Relaxed surfaces of LiSi8Y7 (Pmmn)

Miller indices refer to the conventional cell with roughly a = 4.3 Å, b = 3.8 Å, c = 41.6 Å. A slab's termination, or an adsorbate's site, needn't be the most stable one. Unless it was free, the lattice is the bulk crystal's, which may come from another functional.

A (001) slab (2 Li, 16 Si and 14 Y atoms), relaxed in r2SCAN:
32
Lattice="3.8291 0 0 0 4.2898 0 0 0 55.0192" pbc="T T F"
Li 2.872 3.217 7.787
Si 0.957 1.072 8.347
Si 2.872 1.072 9.835
Y 0.957 3.217 10.447
Y 2.872 1.072 12.825
Si 0.957 3.217 13.497
Si 2.872 3.217 15.097
Y 0.957 1.072 15.787
Y 2.872 3.217 18.1
Si 0.957 1.072 18.787
Si 2.872 1.072 20.384
Y 0.957 3.217 21.071
Y 2.872 1.072 23.383
Si 0.957 3.217 24.07
Si 2.872 3.217 25.667
Y 0.957 1.072 26.354
Y 2.872 3.217 28.666
Si 0.957 1.072 29.353
Si 2.872 1.072 30.949
Y 0.957 3.217 31.637
Y 2.872 1.072 33.948
Si 0.957 3.217 34.635
Si 2.872 3.217 36.232
Y 0.957 1.072 36.92
Y 2.872 3.217 39.232
Si 0.957 1.072 39.923
Si 2.872 1.072 41.522
Y 0.957 3.217 42.194
Y 2.872 1.072 44.572
Si 0.957 3.217 45.184
Si 2.872 3.217 46.672
Li 0.957 1.072 47.233

A (113) slab (8 Li, 64 Si and 56 Y atoms), relaxed in r2SCAN with the first 49 atoms held:
128
Lattice="5.7502 0 0 1.8995 42.5476 0 0 0 26.896" pbc="T T F"
Li 2.062 2.397 11.407
Y 2.687 37.676 11.371
Si 4.937 3.103 11.552
Si 1.412 31.546 11.568
Y 4.287 32.217 11.706
Y 5.562 40 11.849
Si 3.012 26.083 11.903
Y 5.887 26.755 12.041
Si 2.687 40.6 11.972
Si 4.612 20.619 12.238
Y 7.162 34.488 12.173
Si 4.287 35.162 12.312
Y 1.737 21.291 12.376
Y 3.012 29.021 12.507
Si 6.212 15.154 12.572
Si 5.887 29.695 12.646
Y 3.337 15.828 12.711
Y 4.612 23.558 12.842
Si 2.062 9.687 12.906
Y 4.937 10.361 13.045
Si 1.737 24.23 12.98
Si 3.662 4.249 13.246
Y 6.212 18.094 13.177
Si 3.337 18.766 13.315
Y 0.787 4.849 13.369
Y 2.062 12.632 13.512
Si 4.937 13.303 13.65
Si 7.162 41.746 13.666
Y 3.662 7.173 13.847
Li 4.287 42.452 13.811
Si 0.787 7.835 13.984
Si 3.012 36.438 14.033
Li 5.262 1.821 14.205
Y 5.887 37.101 14.169
Si 2.387 2.528 14.35
Si 4.612 30.97 14.366
Y 1.737 31.642 14.504
Y 3.012 39.425 14.647
Si 6.212 25.507 14.701
Y 3.337 26.18 14.839
Si 5.887 40.025 14.77
Si 2.062 20.044 15.036
Y 4.612 33.912 14.971
Si 1.737 34.587 15.11
Y 4.937 20.716 15.174
Y 6.212 28.446 15.305
Si 3.662 14.578 15.37
Si 3.337 29.12 15.444
Y 0.787 15.253 15.509
Si 3.006 5.566 7.745
Y 5.887 6.031 7.831
Si 4.803 0.233 8.243
Y 3.09 8.356 8.3
Li 1.879 1.041 8.424
Si 6.011 9.02 8.443
Si 2.529 37.474 8.442
Y 5.379 38.176 8.616
Si 1.755 3.747 8.651
Li 4.434 2.856 8.827
Si 4.103 32.038 8.769
Y 6.948 32.736 8.943
Si 5.697 26.583 9.106
Y 2.432 40.479 9.057
Si 5.312 41.183 9.176
Y 2.79 27.28 9.283
Si 1.546 21.125 9.439
Y 3.984 34.995 9.421
Si 6.864 35.757 9.422
Y 4.389 21.821 9.618
Y 5.578 29.545 9.748
Si 3.139 15.678 9.777
Si 2.701 30.301 9.754
Si 4.605 10.242 10.01
Y 5.982 16.379 9.952
Y 1.428 24.087 10.081
Si 4.301 24.842 10.088
Y 1.716 10.931 10.283
Si 0.475 4.788 10.445
Y 3.025 18.635 10.417
Si 5.899 19.385 10.421
Y 3.335 5.446 10.605
Y 4.598 13.203 10.748
Si 1.731 13.94 10.75
Si 3.923 42.309 10.827
Li 4.859 0.449 11.11
Y 0.455 7.736 11.074
Si 3.345 8.433 11.218
Si 5.582 36.994 11.258
Y 2.057 22.967 15.642
Si 5.241 9.118 15.679
Y 2.383 9.825 15.824
Si 4.926 23.674 15.763
Si 1.044 3.632 16.034
Y 3.655 17.504 15.978
Si 6.524 18.212 16.097
Y 3.922 4.309 16.162
Y 5.254 12.054 16.288
Si 2.365 12.763 16.426
Li 1.926 41.987 16.41
Y 1.065 6.641 16.633
Si 4.651 41.128 16.552
Li 2.575 1.257 16.778
Si 3.954 7.331 16.903
Si 6.219 35.791 16.924
Y 3.341 36.517 16.948
Si 5.421 2.044 17.005
Si 2.051 30.352 17.259
Y 4.925 31.105 17.267
Y 6.25 38.865 17.421
Si 3.398 39.335 17.503
Si 3.645 24.895 17.593
Y 6.519 25.651 17.598
Y 1.979 33.359 17.722
Si 5.24 19.434 17.928
Y 2.363 20.188 17.935
Si 4.829 34.056 17.915
Y 3.558 27.915 18.063
Si 6.402 28.612 18.241
Si 1.077 13.968 18.253
Y 3.956 14.731 18.273
Y 5.153 22.458 18.387
Si 2.545 8.554 18.468
Y 5.451 9.287 18.569
Si 2.246 23.152 18.572
Y 0.997 16.994 18.718
Si 3.842 17.69 18.908
Y 2.576 11.508 19.028
Si 5.419 12.205 19.213

A (113) slab (8 Li, 64 Si and 56 Y atoms), relaxed in r2SCAN with the first 49 atoms held:
128
Lattice="5.7502 0 0 1.8995 42.5476 0 0 0 26.8101" pbc="T T F"
Y 4.937 31.067 11.287
Y 6.212 38.85 11.429
Si 3.662 24.932 11.483
Y 6.537 25.604 11.622
Si 3.337 39.449 11.552
Si 5.262 19.468 11.818
Y 2.062 33.337 11.754
Si 4.937 34.012 11.892
Y 2.387 20.14 11.956
Y 3.662 27.87 12.088
Si 1.112 14.003 12.153
Si 6.537 28.544 12.226
Y 3.987 14.677 12.291
Y 5.262 22.407 12.422
Si 2.712 8.536 12.486
Y 5.588 9.211 12.625
Si 2.387 23.079 12.561
Si 4.313 3.098 12.827
Y 1.112 16.943 12.757
Y 1.438 3.698 12.95
Si 3.987 17.616 12.895
Y 2.712 11.481 13.092
Si 5.588 12.153 13.23
Si 2.062 40.595 13.246
Y 4.313 6.022 13.428
Li 4.937 41.302 13.391
Si 1.438 6.685 13.564
Si 3.662 35.288 13.613
Y 6.537 35.95 13.749
Li 0.163 0.67 13.785
Si 3.038 1.377 13.931
Si 5.262 29.819 13.947
Y 2.387 30.491 14.085
Y 3.662 38.274 14.227
Si 1.112 24.357 14.282
Y 3.987 25.029 14.42
Si 6.537 38.874 14.35
Si 2.712 18.893 14.616
Y 5.262 32.762 14.552
Si 2.387 33.436 14.69
Y 5.588 19.565 14.754
Y 6.862 27.295 14.886
Si 4.313 13.428 14.951
Si 3.987 27.969 15.024
Y 1.438 14.102 15.089
Y 2.712 21.832 15.221
Si 5.913 7.96 15.285
Y 3.038 8.635 15.423
Si 5.588 22.504 15.359
Si 7.386 41.6 7.821
Si 3.187 36.314 8.028
Li 4.386 42.407 8.019
Y 6.035 37.018 8.198
Li 5.358 1.674 8.421
Si 4.757 30.883 8.353
Y 1.852 31.58 8.535
Si 2.587 2.48 8.554
Y 3.093 39.303 8.641
Si 6.35 25.429 8.687
Si 5.969 40.031 8.75
Y 3.442 26.125 8.863
Si 2.199 19.969 9.021
Y 4.638 33.84 9.005
Si 1.768 34.602 9.006
Y 5.041 20.666 9.199
Y 6.232 28.391 9.33
Si 3.355 29.145 9.336
Si 3.8 14.509 9.355
Y 0.893 15.207 9.533
Si 5.396 9.056 9.683
Y 2.08 22.933 9.662
Si 4.952 23.688 9.669
Y 2.488 9.763 9.869
Si 1.168 3.587 10.006
Y 3.678 17.471 9.997
Si 6.552 18.228 10.002
Y 4.037 4.294 10.173
Y 5.28 12.021 10.33
Si 2.403 12.769 10.337
Si 4.573 41.147 10.402
Y 1.138 6.605 10.663
Si 3.995 7.34 10.671
Li 7.406 41.835 10.696
Si 6.236 35.843 10.841
Y 3.342 36.526 10.963
Li 2.631 1.198 11.109
Si 5.523 1.941 11.118
Si 2.073 30.374 11.165
Si 1.757 2.512 15.615
Y 4.307 16.353 15.558
Y 4.64 3.168 15.725
Si 1.426 17.062 15.679
Y 5.908 10.89 15.893
Si 3.025 11.598 16.011
Li 2.557 40.833 16.033
Si 5.309 39.977 16.131
Y 1.767 5.463 16.205
Si 4.62 6.163 16.346
Li 3.541 0.11 16.407
Si 6.87 34.64 16.503
Y 3.992 35.369 16.527
Si 2.702 29.202 16.84
Y 5.575 29.955 16.848
Si 0.487 0.859 16.864
Y 6.902 37.71 17.003
Si 4.047 38.192 17.088
Si 4.299 23.744 17.175
Y 1.422 24.5 17.181
Y 2.629 32.209 17.303
Si 5.894 18.284 17.507
Y 3.018 19.039 17.513
Si 5.478 32.906 17.497
Y 4.21 26.764 17.643
Si 1.746 12.823 17.838
Y 4.619 13.578 17.847
Si 1.303 27.462 17.823
Y 5.808 21.306 17.978
Si 3.35 7.371 18.166
Y 0.478 8.126 18.181
Si 2.901 22.002 18.156
Y 1.655 15.847 18.302
Si 4.966 2.163 18.408
Y 2.087 2.645 18.517
Si 4.497 16.541 18.488
Y 3.256 10.391 18.636
Si 6.1 11.084 18.825
Y 4.876 4.961 18.992
Si 1.952 5.631 19.13

A (112) slab (8 Li, 64 Si and 56 Y atoms), relaxed in r2SCAN with the first 48 atoms held:
128
Lattice="5.7502 0 0 -0.6504 42.0653 0 0 0 26.4624" pbc="T T F"
Si 3.662 3.91 11.181
Si 0.462 25.218 11.219
Y 0.787 4.516 11.264
Y 3.337 25.898 11.312
Y 3.662 6.867 11.587
Y 0.462 28.19 11.626
Si 0.787 7.537 11.678
Si 3.337 28.872 11.72
Si 2.062 19.788 11.916
Si 4.612 40.964 11.936
Y 4.937 20.468 12.009
Li 1.737 41.678 12.034
Li 5.262 1.551 12.299
Y 2.062 22.761 12.324
Si 2.387 2.266 12.397
Si 4.937 23.441 12.417
Si 3.662 14.358 12.613
Y 0.787 15.04 12.707
Si 0.462 35.692 12.655
Y 3.337 36.362 12.747
Y 3.662 17.332 13.021
Si 0.787 18.012 13.114
Y 0.462 38.713 13.069
Si 3.337 39.319 13.152
Si 5.262 8.925 13.31
Y 2.387 9.607 13.404
Si 2.062 30.258 13.352
Y 4.937 30.938 13.445
Y 5.262 11.904 13.719
Si 2.387 12.583 13.812
Y 2.062 33.234 13.76
Si 4.937 33.917 13.853
Si 1.112 3.522 14.011
Si 3.662 24.83 14.049
Y 3.987 4.128 14.094
Y 0.787 25.51 14.142
Y 1.112 6.479 14.417
Si 3.987 7.149 14.509
Y 3.662 27.802 14.456
Si 0.787 28.484 14.55
Si 5.262 19.4 14.746
Y 2.387 20.08 14.84
Si 2.062 40.576 14.766
Li 4.937 41.29 14.864
Li 2.712 1.163 15.13
Si 5.588 1.878 15.228
Y 5.262 22.373 15.154
Si 2.387 23.053 15.247
Si 4.743 9.691 7.682
Si 1.577 30.986 7.728
Y 1.841 10.4 7.834
Y 4.42 31.693 7.866
Y 4.723 12.64 8.134
Si 1.882 13.362 8.197
Y 1.547 33.938 8.177
Si 4.452 34.678 8.229
Si 0.403 4.427 8.407
Si 3.151 25.536 8.393
Y 3.303 4.897 8.46
Y 0.245 26.244 8.528
Y 0.467 7.272 8.776
Si 3.342 8.005 8.76
Y 3.04 28.528 8.836
Si 0.169 29.29 8.802
Si 4.741 20.123 9.093
Y 1.834 20.831 9.221
Si 1.575 41.268 9.253
Li 5.07 0.009 9.425
Si 4.902 2.696 9.473
Y 4.629 23.116 9.534
Si 1.752 23.863 9.488
Li 1.879 1.841 9.676
Si 0.468 14.704 9.679
Si 3.044 36.001 9.709
Y 3.33 15.416 9.907
Y 0.183 36.707 9.933
Y 0.454 17.713 10.222
Si 3.336 18.453 10.181
Y 3.076 39.066 10.247
Si 0.206 39.749 10.33
Si 2.074 9.295 10.505
Si 4.632 30.612 10.545
Y 4.93 10.008 10.601
Y 1.743 31.33 10.637
Y 2.057 12.269 10.912
Si 4.942 12.979 11.011
Y 4.615 33.584 10.951
Si 1.757 34.299 11.049
Si 1.102 13.97 15.416
Y 3.986 14.683 15.518
Si 3.653 35.277 15.454
Y 0.794 35.982 15.552
Y 1.11 16.941 15.831
Si 3.969 17.656 15.92
Y 3.664 38.299 15.867
Si 0.775 38.963 15.981
Si 2.703 8.491 16.245
Y 5.591 9.241 16.199
Y 2.401 30.551 16.241
Si 5.267 29.816 16.287
Y 2.708 11.536 16.525
Y -0.467 32.849 16.553
Si 4.225 3.1 16.827
Si -0.178 12.249 16.756
Si 2.394 33.554 16.78
Y 1.355 3.805 16.911
Y 3.971 25.154 16.932
Si 1.097 24.406 16.979
Y 4.172 6.128 17.214
Y 1.017 27.435 17.245
Si 1.276 6.841 17.326
Si 3.861 28.146 17.373
Li 2.554 40.995 17.485
Y -0.19 19.739 17.63
Li 0.002 0.767 17.743
Si 2.681 18.978 17.667
Si -0.506 40.123 17.7
Si 2.855 1.595 17.921
Y 2.604 22.027 17.939
Si -0.301 22.732 18.072
Si 4.154 13.596 18.231
Y 1.31 14.327 18.292
Si 0.988 34.875 18.262
Y 3.908 35.549 18.361
Y 4.182 16.575 18.597
Si 1.274 17.285 18.737
Y 1.112 37.899 18.675
Si 3.994 38.369 18.729

A (111) slab (8 Li, 64 Si and 56 Y atoms), relaxed in r2SCAN with the first 48 atoms held:
128
Lattice="5.7502 0 0 2.5499 41.7733 0 0 0 26.6114" pbc="T T F"
Si 6.862 24.417 11.223
Y 3.987 25.102 11.27
Y 6.862 27.41 11.428
Si 3.987 28.097 11.475
Si 2.712 8.499 11.563
Y 5.588 9.186 11.61
Y 2.712 11.498 11.769
Si 5.588 12.183 11.816
Si 6.862 34.965 11.946
Y 3.987 35.639 11.992
Y 6.862 38.007 12.154
Si 3.987 38.617 12.196
Si 2.712 19.048 12.286
Y 5.588 19.732 12.333
Y 2.712 22.041 12.492
Si 5.588 22.726 12.538
Si 4.313 3.156 12.629
Y 1.438 3.766 12.671
Y 4.313 6.134 12.833
Si 1.438 6.808 12.879
Si 2.712 29.591 13.009
Y 5.588 30.275 13.056
Y 2.712 32.587 13.214
Si 4.313 13.677 13.35
Si 5.588 33.275 13.262
Y 1.438 14.363 13.397
Y 4.313 16.671 13.555
Si 1.438 17.356 13.602
Si 2.712 39.98 13.721
Li 5.588 40.7 13.77
Li 0.163 0.878 13.904
Si 3.038 1.598 13.954
Si 4.313 24.222 14.073
Y 7.188 24.907 14.12
Y 4.313 27.215 14.278
Si 7.188 27.901 14.325
Si 5.913 8.303 14.413
Y 3.038 8.991 14.46
Y 5.913 11.303 14.619
Si 3.038 11.987 14.666
Si 4.313 34.77 14.796
Y 7.188 35.444 14.842
Y 4.313 37.812 15.004
Si 7.188 38.422 15.046
Si 5.913 18.852 15.136
Y 3.038 19.537 15.183
Y 5.913 21.846 15.341
Si 3.038 22.53 15.388
Si 3.828 14.03 7.691
Y 0.92 14.749 7.781
Y 3.787 17.013 7.937
Si 6.695 17.743 7.947
Si 8.024 40.27 8.208
Li 5.037 41.088 8.301
Li 5.356 1.168 8.449
Si 3.812 24.585 8.395
Si 2.586 1.982 8.471
Y 6.654 25.31 8.484
Y 3.78 27.571 8.637
Si 6.687 28.304 8.647
Si 5.399 8.643 8.716
Y 2.494 9.369 8.808
Si 2.42 12.415 8.875
Y 5.292 11.664 8.959
Si 3.82 35.071 9.111
Y 6.671 35.79 9.177
Si 5.277 19.187 9.33
Y 3.736 38.108 9.329
Si 6.614 38.838 9.344
Y 2.39 19.916 9.511
Si 2.398 22.975 9.583
Y 5.263 22.23 9.667
Si 1.168 3.268 9.769
Y 4.038 3.99 9.841
Si 3.998 7.072 9.923
Y 1.14 6.343 10.014
Si 5.271 29.737 10.042
Y 2.387 30.461 10.227
Si 2.394 33.506 10.308
Y 5.255 32.763 10.403
Si 1.131 13.85 10.528
Y 3.99 14.569 10.569
Y 1.113 16.841 10.727
Si 3.998 17.559 10.78
Si 5.222 40.156 10.838
Li 8.053 40.872 11.032
Si 5.523 1.783 11.089
Li 2.628 1.05 11.18
Si 1.756 2.947 15.47
Y 4.64 3.611 15.492
Y 1.768 5.949 15.658
Si 4.621 6.66 15.704
Si 5.908 29.386 15.831
Y 3.042 30.1 15.88
Y 5.919 32.377 16.039
Si 3.027 33.095 16.086
Y 4.647 14.174 16.214
Si 1.765 13.438 16.302
Y 1.769 16.483 16.382
Li 3.207 40.587 16.453
Li 3.54 0.67 16.577
Si 4.632 17.209 16.565
Si 5.957 39.749 16.669
Si 0.487 1.472 16.926
Y 4.64 24.715 16.943
Si 1.754 23.97 17.028
Y 1.765 27.024 17.096
Si 3.352 8.096 17.348
Y 6.232 8.841 17.261
Si 4.629 27.753 17.275
Y 3.268 11.136 17.424
Si 6.111 11.851 17.508
Si 7.508 34.5 17.738
Y 4.634 35.234 17.671
Y 7.547 37.617 17.83
Si 4.695 38.104 17.852
Si 3.217 18.642 17.963
Y 6.125 19.372 17.974
Y 3.248 21.634 18.128
Si 6.09 22.359 18.217
Si 4.967 2.968 18.284
Y 2.088 3.461 18.328
Y 4.879 5.818 18.488
Si 1.954 6.501 18.536
Si 3.215 29.192 18.663
Y 6.125 29.918 18.677
Y 3.258 32.173 18.825
Si 6.105 32.892 18.929

A (112) slab (8 Li, 64 Si and 56 Y atoms), relaxed in r2SCAN with the first 48 atoms held:
128
Lattice="5.7502 0 0 -0.6504 42.0653 0 0 0 26.4242" pbc="T T F"
Si 3.662 14.358 11.177
Si 0.462 35.692 11.219
Y 0.787 15.04 11.271
Y 3.337 36.362 11.311
Y 3.662 17.332 11.585
Y 0.462 38.713 11.633
Si 0.787 18.012 11.678
Si 3.337 39.319 11.716
Si 5.262 8.925 11.874
Si 2.062 30.258 11.915
Y 2.387 9.607 11.968
Y 4.937 30.938 12.009
Y 5.262 11.904 12.283
Y 2.062 33.234 12.323
Si 2.387 12.583 12.376
Si 4.937 33.917 12.417
Si 1.112 3.522 12.575
Si 3.662 24.83 12.613
Y 3.987 4.128 12.658
Y 0.787 25.51 12.706
Y 1.112 6.479 12.981
Y 3.662 27.802 13.02
Si 3.987 7.149 13.072
Si 0.787 28.484 13.114
Si 5.262 19.4 13.31
Si 2.062 40.576 13.33
Y 2.387 20.08 13.404
Li 4.937 41.29 13.428
Li 2.712 1.163 13.694
Y 5.262 22.373 13.718
Si 5.588 1.878 13.791
Si 2.387 23.053 13.811
Si 1.112 13.97 14.007
Si 3.662 35.304 14.049
Y 3.987 14.652 14.101
Y 0.787 35.974 14.141
Y 1.112 16.944 14.415
Si 3.987 17.624 14.508
Y 3.662 38.325 14.463
Si 0.787 38.931 14.546
Si 2.712 8.537 14.704
Si 5.262 29.87 14.746
Y 5.588 9.219 14.798
Y 2.387 30.55 14.839
Y 2.712 11.516 15.113
Si -0.163 12.195 15.206
Y -0.488 32.846 15.154
Si 2.387 33.529 15.247
Si 4.775 20.127 7.688
Y 1.866 20.836 7.826
Si 1.629 41.224 7.852
Li 4.395 42.039 7.992
Y 4.734 23.087 8.134
Si 1.891 23.814 8.194
Li 2.169 1.811 8.274
Si 5.137 2.626 8.349
Si 0.604 14.678 8.353
Si 3.176 35.963 8.394
Y 3.448 15.386 8.486
Y 0.275 36.678 8.513
Y 0.488 17.672 8.795
Si 3.368 18.434 8.758
Y 3.087 38.986 8.82
Si 0.214 39.716 8.88
Si 2.196 9.257 9.043
Si 4.747 30.58 9.091
Y 5.039 9.976 9.181
Y 1.841 31.291 9.215
Si 4.955 13.004 9.447
Y 2.083 12.259 9.491
Y 4.63 33.567 9.542
Si 1.76 34.323 9.492
Si 3.72 3.823 9.73
Si 0.473 25.161 9.672
Y 0.839 4.539 9.849
Y 3.335 25.876 9.9
Si 0.796 7.611 10.142
Y 3.688 6.877 10.183
Y 0.457 28.177 10.223
Si 3.337 28.915 10.183
Si 2.08 19.757 10.505
Si 4.571 40.939 10.456
Y 4.939 20.472 10.595
Li 1.649 41.644 10.705
Si 2.324 2.254 10.948
Y 2.062 22.73 10.907
Li 5.178 1.513 10.986
Si 4.946 23.444 11.009
Si 4.307 3.122 15.396
Si 1.103 24.436 15.414
Y 1.44 3.784 15.463
Y 3.988 25.15 15.517
Y 4.317 6.107 15.789
Y 1.112 27.406 15.829
Si 1.421 6.815 15.883
Si 3.972 28.12 15.919
Li 2.559 40.998 16.096
Si 2.713 18.963 16.242
Y -0.156 19.701 16.203
Li 0.342 0.778 16.346
Si -0.442 40.15 16.25
Y 2.714 22.003 16.523
Si 3.037 1.555 16.752
Si -0.173 22.716 16.752
Si 4.301 13.551 16.932
Y 1.424 14.301 16.889
Si 1.118 34.85 16.977
Y 3.989 35.579 16.95
Y 4.217 16.583 17.203
Si 1.308 17.293 17.331
Y 1.151 37.946 17.27
Si 4.047 38.433 17.323
Si 0.151 8.14 17.619
Y 3.03 8.893 17.581
Y -0.185 30.199 17.631
Si 2.686 29.439 17.664
Y 0.062 11.179 17.899
Y 2.623 32.475 17.932
Si 2.905 11.885 18.034
Si -0.275 33.184 18.081
Si 1.767 2.959 18.206
Si 4.159 24.061 18.23
Y 4.638 3.448 18.283
Y 1.316 24.79 18.289
Y 1.678 5.789 18.603
Y 4.185 27.038 18.597
Si 4.504 6.467 18.696
Si 1.277 27.748 18.737

A (111) slab (8 Li, 64 Si and 56 Y atoms), relaxed in r2SCAN with the first 48 atoms held:
128
Lattice="5.7502 0 0 2.5499 41.7733 0 0 0 26.5698" pbc="T T F"
Si 5.262 40.176 11.212
Li 8.137 40.895 11.261
Li 2.712 1.074 11.395
Si 5.588 1.793 11.445
Si 6.862 24.417 11.564
Y 3.987 25.102 11.611
Y 6.862 27.41 11.769
Si 3.987 28.097 11.816
Si 2.712 8.499 11.904
Y 5.588 9.186 11.951
Y 2.712 11.498 12.11
Si 5.588 12.183 12.157
Si 6.862 34.965 12.287
Y 3.987 35.639 12.333
Y 6.862 38.007 12.495
Si 3.987 38.617 12.537
Si 2.712 19.048 12.627
Y 5.588 19.732 12.674
Y 2.712 22.041 12.832
Si 5.588 22.726 12.879
Si 4.313 3.156 12.97
Y 1.438 3.766 13.011
Y 4.313 6.134 13.174
Si 1.438 6.808 13.22
Si 2.712 29.591 13.35
Y 5.588 30.275 13.397
Y 2.712 32.587 13.555
Si 5.588 33.275 13.602
Si 4.313 13.677 13.691
Y 1.438 14.363 13.738
Y 4.313 16.671 13.896
Si 1.438 17.356 13.943
Si 2.712 39.98 14.062
Li 5.588 40.7 14.111
Li 0.163 0.878 14.245
Si 3.038 1.598 14.294
Si 4.313 24.222 14.414
Y 7.188 24.907 14.46
Y 4.313 27.215 14.619
Si 7.188 27.901 14.666
Si 5.913 8.303 14.754
Y 3.038 8.991 14.801
Y 5.913 11.303 14.96
Si 3.038 11.987 15.007
Si 4.313 34.77 15.137
Y 7.188 35.444 15.183
Y 4.313 37.812 15.345
Si 7.188 38.422 15.387
Si 2.227 29.94 7.69
Y 5.071 30.655 7.78
Y 2.198 32.916 7.939
Si 5.104 33.657 7.941
Si 3.827 14.03 8.033
Y 0.919 14.748 8.122
Y 3.785 17.012 8.277
Si 6.693 17.742 8.287
Si 8.011 40.289 8.516
Si 3.797 24.559 8.725
Li 5.056 41.123 8.65
Li 5.399 1.196 8.77
Si 2.585 2.038 8.751
Y 6.641 25.276 8.807
Si 6.569 28.323 8.876
Y 3.69 27.57 8.961
Si 5.401 8.645 9.057
Y 2.497 9.371 9.148
Si 2.42 12.414 9.215
Y 5.292 11.665 9.301
Si 3.696 35.074 9.331
Y 6.586 35.796 9.504
Si 5.275 19.186 9.67
Y 3.736 38.156 9.661
Si 6.614 38.866 9.684
Y 2.387 19.912 9.85
Si 2.391 22.964 9.922
Y 5.259 22.23 10.013
Si 1.19 3.286 10.107
Y 4.058 3.991 10.176
Si 4.003 7.074 10.263
Y 1.149 6.349 10.351
Si 5.283 29.758 10.527
Y 2.394 30.478 10.57
Y 5.266 32.748 10.731
Si 2.408 33.466 10.78
Si 1.131 13.851 10.869
Y 3.99 14.569 10.91
Y 1.113 16.84 11.067
Si 3.998 17.559 11.121
Si 5.903 18.845 15.449
Y 3.038 19.564 15.503
Y 5.912 21.838 15.66
Si 3.021 22.555 15.702
Si 1.757 2.943 15.812
Y 4.642 3.61 15.835
Y 1.766 5.947 16
Si 4.62 6.659 16.045
Y 3.05 30.081 16.212
Si 5.916 29.349 16.31
Y 5.934 32.394 16.376
Si 1.764 13.442 16.644
Y 4.645 14.177 16.554
Si 3.048 33.117 16.554
Y 1.766 16.494 16.719
Li 3.196 40.572 16.81
Li 3.526 0.661 16.926
Si 4.627 17.22 16.899
Si 5.928 39.724 17.026
Si 0.485 1.467 17.269
Y 4.614 24.741 17.268
Si 1.734 23.991 17.356
Y 1.662 27.036 17.424
Si 4.507 27.754 17.505
Y 6.231 8.842 17.602
Si 3.351 8.096 17.689
Y 3.267 11.137 17.764
Si 6.11 11.854 17.848
Si 7.393 34.524 17.957
Y 4.565 35.218 18.005
Y 7.524 37.572 18.161
Si 4.653 38.07 18.193
Si 3.21 18.664 18.283
Y 6.117 19.392 18.293
Y 3.235 21.658 18.448
Si 6.077 22.374 18.539
Si 4.968 2.966 18.627
Y 2.088 3.458 18.669
Y 4.879 5.818 18.828
Si 1.954 6.5 18.877

A (110) slab (8 Li, 64 Si and 56 Y atoms), relaxed in r2SCAN with the first 64 atoms held:
128
Lattice="5.7502 0 0 0 41.6756 0 0 0 25.2982" pbc="T T F"
Li 0.163 0.978 10.507
Si 3.038 1.699 10.507
Si 0.163 8.421 10.507
Y 3.038 9.11 10.507
Y 0.163 11.428 10.507
Si 3.038 12.113 10.507
Si 0.163 18.994 10.507
Y 3.038 19.681 10.507
Y 0.163 21.995 10.507
Si 3.038 22.681 10.507
Si 0.163 29.562 10.507
Y 3.038 30.248 10.507
Y 0.163 32.566 10.507
Si 3.038 33.255 10.507
Si 0.163 39.976 10.507
Li 3.038 40.697 10.507
Si 1.763 3.163 11.935
Y 4.638 3.775 11.935
Y 1.763 6.148 11.935
Si 4.638 6.824 11.935
Si 1.763 13.709 11.935
Y 4.638 14.397 11.935
Y 1.763 16.71 11.935
Si 4.638 17.397 11.935
Si 1.763 24.279 11.935
Y 4.638 24.965 11.935
Y 1.763 27.278 11.935
Si 4.638 27.967 11.935
Si 1.763 34.851 11.935
Y 4.638 35.527 11.935
Y 1.763 37.9 11.935
Si 4.638 38.512 11.935
Li 3.363 0.978 13.363
Si 0.488 1.699 13.363
Si 3.363 8.421 13.363
Y 0.488 9.11 13.363
Y 3.363 11.428 13.363
Si 0.488 12.113 13.363
Si 3.363 18.994 13.363
Y 0.488 19.681 13.363
Y 3.363 21.995 13.363
Si 0.488 22.681 13.363
Si 3.363 29.562 13.363
Y 0.488 30.248 13.363
Y 3.363 32.566 13.363
Si 0.488 33.255 13.363
Si 3.363 39.976 13.363
Li 0.488 40.697 13.363
Si 4.963 3.163 14.792
Y 2.088 3.775 14.792
Y 4.963 6.148 14.792
Si 2.088 6.824 14.792
Si 4.963 13.709 14.792
Y 2.088 14.397 14.792
Y 4.963 16.71 14.792
Si 2.088 17.397 14.792
Si 4.963 24.279 14.792
Y 2.088 24.965 14.792
Y 4.963 27.278 14.792
Si 2.088 27.967 14.792
Si 4.963 34.851 14.792
Y 2.088 35.527 14.792
Y 4.963 37.9 14.792
Si 2.088 38.512 14.792
Si 2.869 8.401 7.665
Y 5.713 9.143 7.715
Y 2.831 11.406 7.711
Si 5.738 12.134 7.672
Si 2.862 18.975 7.673
Y 5.704 19.704 7.712
Y 2.829 21.972 7.712
Si 5.737 22.701 7.673
Si 2.863 29.542 7.672
Y 5.706 30.27 7.711
Y 2.838 32.533 7.715
Si 5.744 33.275 7.665
Si 0.035 1.765 7.803
Si 2.91 39.911 7.803
Li 2.841 0.924 7.882
Li 5.716 40.751 7.882
Si 1.463 6.901 8.969
Si 4.322 13.659 8.973
Si 1.447 17.449 8.969
Si 4.322 24.227 8.969
Si 1.447 28.016 8.973
Si 4.338 34.774 8.969
Si 4.389 3.101 9.072
Y 1.509 3.811 9.094
Y 4.355 6.17 9.096
Y 1.437 14.4 9.104
Y 4.311 16.71 9.103
Y 1.436 24.965 9.103
Y 4.312 27.275 9.104
Y 1.48 35.505 9.096
Y 4.384 37.864 9.094
Si 1.514 38.574 9.072
Li 0.974 0.93 16.061
Li 3.849 40.745 16.061
Y 3.707 9.115 16.188
Y 0.821 11.428 16.191
Y 3.69 19.681 16.195
Y 0.815 21.994 16.195
Y 3.696 30.248 16.191
Y 0.832 32.561 16.188
Si 3.702 1.758 16.34
Si 0.821 8.379 16.317
Si 3.683 12.165 16.331
Si 0.804 18.943 16.33
Si 3.679 22.733 16.33
Si 0.808 29.511 16.331
Si 3.696 33.297 16.317
Si 0.827 39.918 16.34
Si 2.428 3.328 17.616
Y 5.299 3.826 17.617
Y 2.339 6.185 17.622
Si 5.166 6.88 17.621
Si 2.266 13.689 17.625
Y 5.174 14.421 17.587
Y 2.298 16.687 17.585
Si 5.14 17.417 17.625
Si 2.264 24.258 17.625
Y 5.173 24.988 17.585
Y 2.299 27.254 17.587
Si 5.141 27.986 17.625
Si 2.291 34.796 17.621
Y 5.214 35.49 17.622
Y 2.424 37.85 17.617
Si 5.303 38.348 17.616
